Relaxed structures from a DFT study of NiSi (Pnma); MnP-type structure, axes b < a < c, in shear on (101) along [010]

They can include metastable forms, forms that only their symmetry keeps from distorting, and reference structures, such as a clean host or a free molecule. Many lattices were held, and may come from another functional.

The crystal (NiSi), relaxed in r2SCAN with its shear strain held at 1.4% and its other strains free:
{"group": "P-1", "cell": {"a": 3.346, "b": 5.111, "c": 5.563, "alpha": 89.99, "beta": 89.41, "gamma": 89.45}, "sites": [["Ni", "2i", 0.2492, 0.5078, 0.3112], ["Ni", "2i", 0.2504, 0.0078, 0.1888], ["Si", "2i", 0.2484, 0.6787, 0.9164], ["Si", "2i", 0.2511, 0.1787, 0.5836]]}

The crystal (NiSi), relaxed in r2SCAN with its shear strain held at 3.5% and its other strains free:
{"group": "P-1", "cell": {"a": 3.341, "b": 5.117, "c": 5.573, "alpha": 89.94, "beta": 88.53, "gamma": 88.63}, "sites": [["Ni", "2i", 0.248, 0.5075, 0.3109], ["Ni", "2i", 0.251, 0.0075, 0.1891], ["Si", "2i", 0.2458, 0.679, 0.9171], ["Si", "2i", 0.2526, 0.1789, 0.5832]]}

The crystal (NiSi), relaxed in r2SCAN with its shear strain held at 7% and its other strains free:
{"group": "P-1", "cell": {"a": 3.32, "b": 5.14, "c": 5.618, "alpha": 89.75, "beta": 87.04, "gamma": 87.32}, "sites": [["Ni", "2i", 0.2457, 0.5064, 0.3097], ["Ni", "2i", 0.2532, 0.0066, 0.1903], ["Si", "2i", 0.2415, 0.6801, 0.92], ["Si", "2i", 0.2548, 0.1797, 0.5812]]}

The crystal (NiSi), relaxed in r2SCAN with its shear strain held at 10.5% and its other strains free:
{"group": "P-1", "cell": {"a": 3.298, "b": 5.156, "c": 5.687, "alpha": 89.42, "beta": 85.43, "gamma": 86.15}, "sites": [["Ni", "2i", 0.2412, 0.5048, 0.3075], ["Ni", "2i", 0.2571, 0.0057, 0.1922], ["Si", "2i", 0.2374, 0.6824, 0.9236], ["Si", "2i", 0.2569, 0.1807, 0.5787]]}

The crystal (NiSi), relaxed in r2SCAN with its shear strain held at 14% and its other strains free:
{"group": "P-1", "cell": {"a": 3.185, "b": 5.164, "c": 5.961, "alpha": 89.08, "beta": 82.9, "gamma": 86.12}, "sites": [["Ni", "2i", 0.2218, 0.5, 0.2965], ["Ni", "2i", 0.2807, 0.0031, 0.2012], ["Si", "2i", 0.227, 0.6923, 0.9332], ["Si", "2i", 0.2583, 0.186, 0.5673]]}

The crystal (NiSi), relaxed in r2SCAN with its shear strain held at 8.75% and its other strains free:
{"group": "P-1", "cell": {"a": 3.309, "b": 5.15, "c": 5.648, "alpha": 89.61, "beta": 86.26, "gamma": 86.7}, "sites": [["Ni", "2i", 0.2438, 0.5057, 0.3088], ["Ni", "2i", 0.2547, 0.0062, 0.1911], ["Si", "2i", 0.2395, 0.681, 0.9216], ["Si", "2i", 0.2559, 0.1802, 0.58]]}

The crystal (NiSi), relaxed in r2SCAN with its shear strain held at 12.25% and its other strains free:
{"group": "P-1", "cell": {"a": 3.211, "b": 5.181, "c": 5.854, "alpha": 89.24, "beta": 84.17, "gamma": 86.15}, "sites": [["Ni", "2i", 0.2316, 0.5022, 0.3018], ["Ni", "2i", 0.2695, 0.0044, 0.197], ["Si", "2i", 0.233, 0.6877, 0.9303], ["Si", "2i", 0.2573, 0.1835, 0.5714]]}

The crystal (NiSi), relaxed in r2SCAN with its shear strain held at 11.81% and its other strains free:
{"group": "P-1", "cell": {"a": 3.229, "b": 5.176, "c": 5.819, "alpha": 89.29, "beta": 84.48, "gamma": 86.16}, "sites": [["Ni", "2i", 0.2342, 0.5029, 0.3031], ["Ni", "2i", 0.2666, 0.0047, 0.196], ["Si", "2i", 0.2342, 0.6865, 0.929], ["Si", "2i", 0.2574, 0.183, 0.5729]]}

The crystal (NiSi), relaxed in r2SCAN with its shear strain held at 11.37% and its other strains free:
{"group": "P-1", "cell": {"a": 3.286, "b": 5.157, "c": 5.726, "alpha": 89.33, "beta": 84.93, "gamma": 85.97}, "sites": [["Ni", "2i", 0.2393, 0.5042, 0.306], ["Ni", "2i", 0.2601, 0.0054, 0.1935], ["Si", "2i", 0.236, 0.6839, 0.9251], ["Si", "2i", 0.2574, 0.1814, 0.5773]]}

The crystal (NiSi), relaxed in PBEsol with its shear strain held at 1.4% and its other strains free:
{"group": "P-1", "cell": {"a": 3.36, "b": 5.106, "c": 5.515, "alpha": 89.99, "beta": 89.4, "gamma": 89.46}, "sites": [["Ni", "2i", 0.2495, 0.5094, 0.313], ["Ni", "2i", 0.2503, 0.0094, 0.187], ["Si", "2i", 0.2481, 0.6788, 0.9131], ["Si", "2i", 0.2512, 0.1788, 0.5869]]}

The crystal (NiSi), relaxed in PBEsol with its shear strain held at 3.5% and its other strains free:
{"group": "P-1", "cell": {"a": 3.356, "b": 5.111, "c": 5.524, "alpha": 89.94, "beta": 88.51, "gamma": 88.65}, "sites": [["Ni", "2i", 0.249, 0.5092, 0.3128], ["Ni", "2i", 0.2508, 0.0092, 0.1872], ["Si", "2i", 0.2453, 0.679, 0.9138], ["Si", "2i", 0.2529, 0.179, 0.5866]]}

The crystal (NiSi), relaxed in PBEsol with its shear strain held at 7% and its other strains free:
{"group": "P-1", "cell": {"a": 3.334, "b": 5.135, "c": 5.567, "alpha": 89.78, "beta": 87.02, "gamma": 87.33}, "sites": [["Ni", "2i", 0.2479, 0.5082, 0.3119], ["Ni", "2i", 0.2523, 0.0082, 0.1883], ["Si", "2i", 0.2404, 0.6799, 0.9168], ["Si", "2i", 0.2557, 0.1799, 0.5845]]}

The crystal (NiSi), relaxed in PBEsol with its shear strain held at 10.5% and its other strains free:
{"group": "P-1", "cell": {"a": 3.301, "b": 5.153, "c": 5.655, "alpha": 89.47, "beta": 85.34, "gamma": 86.25}, "sites": [["Ni", "2i", 0.2444, 0.5066, 0.3093], ["Ni", "2i", 0.2573, 0.007, 0.1908], ["Si", "2i", 0.2353, 0.6828, 0.9216], ["Si", "2i", 0.2588, 0.1817, 0.5811]]}

The crystal (NiSi), relaxed in PBEsol with its shear strain held at 14% and its other strains free:
{"group": "P-1", "cell": {"a": 3.162, "b": 5.169, "c": 5.955, "alpha": 89.23, "beta": 82.71, "gamma": 86.38}, "sites": [["Ni", "2i", 0.2271, 0.5014, 0.298], ["Ni", "2i", 0.2798, 0.0036, 0.2004], ["Si", "2i", 0.2217, 0.6937, 0.9335], ["Si", "2i", 0.2648, 0.1891, 0.568]]}

The crystal (NiSi), relaxed in PBEsol with its shear strain held at 8.75% and its other strains free:
{"group": "P-1", "cell": {"a": 3.32, "b": 5.143, "c": 5.604, "alpha": 89.64, "beta": 86.19, "gamma": 86.77}, "sites": [["Ni", "2i", 0.2463, 0.5075, 0.3108], ["Ni", "2i", 0.2544, 0.0077, 0.1894], ["Si", "2i", 0.2379, 0.6812, 0.9188], ["Si", "2i", 0.2572, 0.1806, 0.5831]]}

The crystal (NiSi), relaxed in PBEsol with its shear strain held at 12.25% and its other strains free:
{"group": "P-1", "cell": {"a": 3.191, "b": 5.191, "c": 5.843, "alpha": 89.33, "beta": 84.05, "gamma": 86.33}, "sites": [["Ni", "2i", 0.2349, 0.5033, 0.3032], ["Ni", "2i", 0.2695, 0.005, 0.1961], ["Si", "2i", 0.2294, 0.6887, 0.93], ["Si", "2i", 0.261, 0.1855, 0.5722]]}

The crystal (NiSi), relaxed in PBEsol with its shear strain held at 11.81% and its other strains free:
{"group": "P-1", "cell": {"a": 3.28, "b": 5.156, "c": 5.718, "alpha": 89.34, "beta": 84.58, "gamma": 86.01}, "sites": [["Ni", "2i", 0.2416, 0.5054, 0.307], ["Ni", "2i", 0.2614, 0.0063, 0.193], ["Si", "2i", 0.2326, 0.6851, 0.9242], ["Si", "2i", 0.26, 0.183, 0.5787]]}

The crystal (NiSi), relaxed in PBEsol with its shear strain held at 11.37% and its other strains free:
{"group": "P-1", "cell": {"a": 3.293, "b": 5.151, "c": 5.687, "alpha": 89.39, "beta": 84.86, "gamma": 86.06}, "sites": [["Ni", "2i", 0.2428, 0.5059, 0.3079], ["Ni", "2i", 0.2598, 0.0067, 0.1922], ["Si", "2i", 0.2337, 0.6842, 0.9228], ["Si", "2i", 0.2595, 0.1824, 0.58]]}

The crystal (NiSi), relaxed in RPBE with its shear strain held at 1.4% and its other strains free:
{"group": "P-1", "cell": {"a": 3.373, "b": 5.216, "c": 5.669, "alpha": 89.99, "beta": 89.41, "gamma": 89.45}, "sites": [["Ni", "2i", 0.2494, 0.5077, 0.3114], ["Ni", "2i", 0.2503, 0.0077, 0.1886], ["Si", "2i", 0.2482, 0.6786, 0.9177], ["Si", "2i", 0.2511, 0.1786, 0.5824]]}

The crystal (NiSi), relaxed in RPBE with its shear strain held at 3.5% and its other strains free:
{"group": "P-1", "cell": {"a": 3.369, "b": 5.221, "c": 5.679, "alpha": 89.94, "beta": 88.53, "gamma": 88.63}, "sites": [["Ni", "2i", 0.2484, 0.5075, 0.3112], ["Ni", "2i", 0.2508, 0.0075, 0.1888], ["Si", "2i", 0.2454, 0.6788, 0.9183], ["Si", "2i", 0.2528, 0.1788, 0.582]]}

The crystal (NiSi), relaxed in RPBE with its shear strain held at 7% and its other strains free:
{"group": "P-1", "cell": {"a": 3.351, "b": 5.24, "c": 5.719, "alpha": 89.77, "beta": 87.03, "gamma": 87.32}, "sites": [["Ni", "2i", 0.2468, 0.5066, 0.3102], ["Ni", "2i", 0.2523, 0.0067, 0.1899], ["Si", "2i", 0.2406, 0.6798, 0.9209], ["Si", "2i", 0.2556, 0.1796, 0.5803]]}

The crystal (NiSi), relaxed in RPBE with its shear strain held at 10.5% and its other strains free:
{"group": "P-1", "cell": {"a": 3.233, "b": 5.324, "c": 5.882, "alpha": 89.45, "beta": 85.34, "gamma": 86.34}, "sites": [["Ni", "2i", 0.2394, 0.5037, 0.3065], ["Ni", "2i", 0.2606, 0.0047, 0.1929], ["Si", "2i", 0.235, 0.6839, 0.9299], ["Si", "2i", 0.2575, 0.1819, 0.572]]}

The crystal (NiSi), relaxed in RPBE with its shear strain held at 8.75% and its other strains free:
{"group": "P-1", "cell": {"a": 3.341, "b": 5.247, "c": 5.751, "alpha": 89.62, "beta": 86.23, "gamma": 86.72}, "sites": [["Ni", "2i", 0.2448, 0.5059, 0.3092], ["Ni", "2i", 0.2543, 0.0062, 0.1908], ["Si", "2i", 0.2384, 0.6808, 0.9226], ["Si", "2i", 0.2568, 0.1802, 0.5792]]}

The crystal (NiSi), relaxed in RPBE with its shear strain held at 9.63% and its other strains free:
{"group": "P-1", "cell": {"a": 3.333, "b": 5.25, "c": 5.777, "alpha": 89.54, "beta": 85.79, "gamma": 86.47}, "sites": [["Ni", "2i", 0.2433, 0.5054, 0.3084], ["Ni", "2i", 0.256, 0.0059, 0.1915], ["Si", "2i", 0.237, 0.6816, 0.9238], ["Si", "2i", 0.2575, 0.1806, 0.5783]]}

The crystal (NiSi), relaxed in RPBE with its shear strain held at 14% and its other strains free:
{"group": "P-1", "cell": {"a": 3.196, "b": 5.277, "c": 6.071, "alpha": 89.12, "beta": 82.89, "gamma": 86.13}, "sites": [["Ni", "2i", 0.2247, 0.5003, 0.2976], ["Ni", "2i", 0.279, 0.0029, 0.2004], ["Si", "2i", 0.2244, 0.692, 0.9353], ["Si", "2i", 0.2617, 0.1867, 0.5658]]}

The crystal (NiSi), relaxed in RPBE with its shear strain held at 12.25% and its other strains free:
{"group": "P-1", "cell": {"a": 3.214, "b": 5.302, "c": 5.977, "alpha": 89.26, "beta": 84.15, "gamma": 86.19}, "sites": [["Ni", "2i", 0.232, 0.5019, 0.3022], ["Ni", "2i", 0.2696, 0.004, 0.1966], ["Si", "2i", 0.2309, 0.6876, 0.9327], ["Si", "2i", 0.259, 0.1839, 0.5691]]}

The crystal (NiSi), relaxed in RPBE with its shear strain held at 17.5% and its other strains free:
{"group": "P-1", "cell": {"a": 3.167, "b": 5.272, "c": 6.19, "alpha": 88.59, "beta": 81.11, "gamma": 85.32}, "sites": [["Ni", "2i", 0.2152, 0.4971, 0.2926], ["Ni", "2i", 0.2904, 0.0005, 0.2034], ["Si", "2i", 0.2144, 0.6975, 0.9393], ["Si", "2i", 0.263, 0.1887, 0.561]]}

The crystal (NiSi), relaxed in RPBE with its shear strain held at 15.75% and its other strains free:
{"group": "P-1", "cell": {"a": 3.186, "b": 5.268, "c": 6.132, "alpha": 88.86, "beta": 81.95, "gamma": 85.76}, "sites": [["Ni", "2i", 0.2186, 0.4983, 0.2945], ["Ni", "2i", 0.2856, 0.0016, 0.2023], ["Si", "2i", 0.2192, 0.6951, 0.9372], ["Si", "2i", 0.2618, 0.1877, 0.5635]]}

The crystal (NiSi), relaxed in RPBE with its shear strain held at 13.13% and its other strains free:
{"group": "P-1", "cell": {"a": 3.206, "b": 5.284, "c": 6.03, "alpha": 89.19, "beta": 83.48, "gamma": 86.2}, "sites": [["Ni", "2i", 0.2277, 0.501, 0.2995], ["Ni", "2i", 0.2746, 0.0033, 0.1988], ["Si", "2i", 0.2279, 0.69, 0.9339], ["Si", "2i", 0.2603, 0.1854, 0.5674]]}

The crystal (NiSi), relaxed in RPBE with its shear strain held at 11.37% and its other strains free:
{"group": "P-1", "cell": {"a": 3.214, "b": 5.329, "c": 5.927, "alpha": 89.35, "beta": 84.83, "gamma": 86.19}, "sites": [["Ni", "2i", 0.2363, 0.5028, 0.3048], ["Ni", "2i", 0.2641, 0.0043, 0.1943], ["Si", "2i", 0.2333, 0.6854, 0.9317], ["Si", "2i", 0.2579, 0.1827, 0.5703]]}
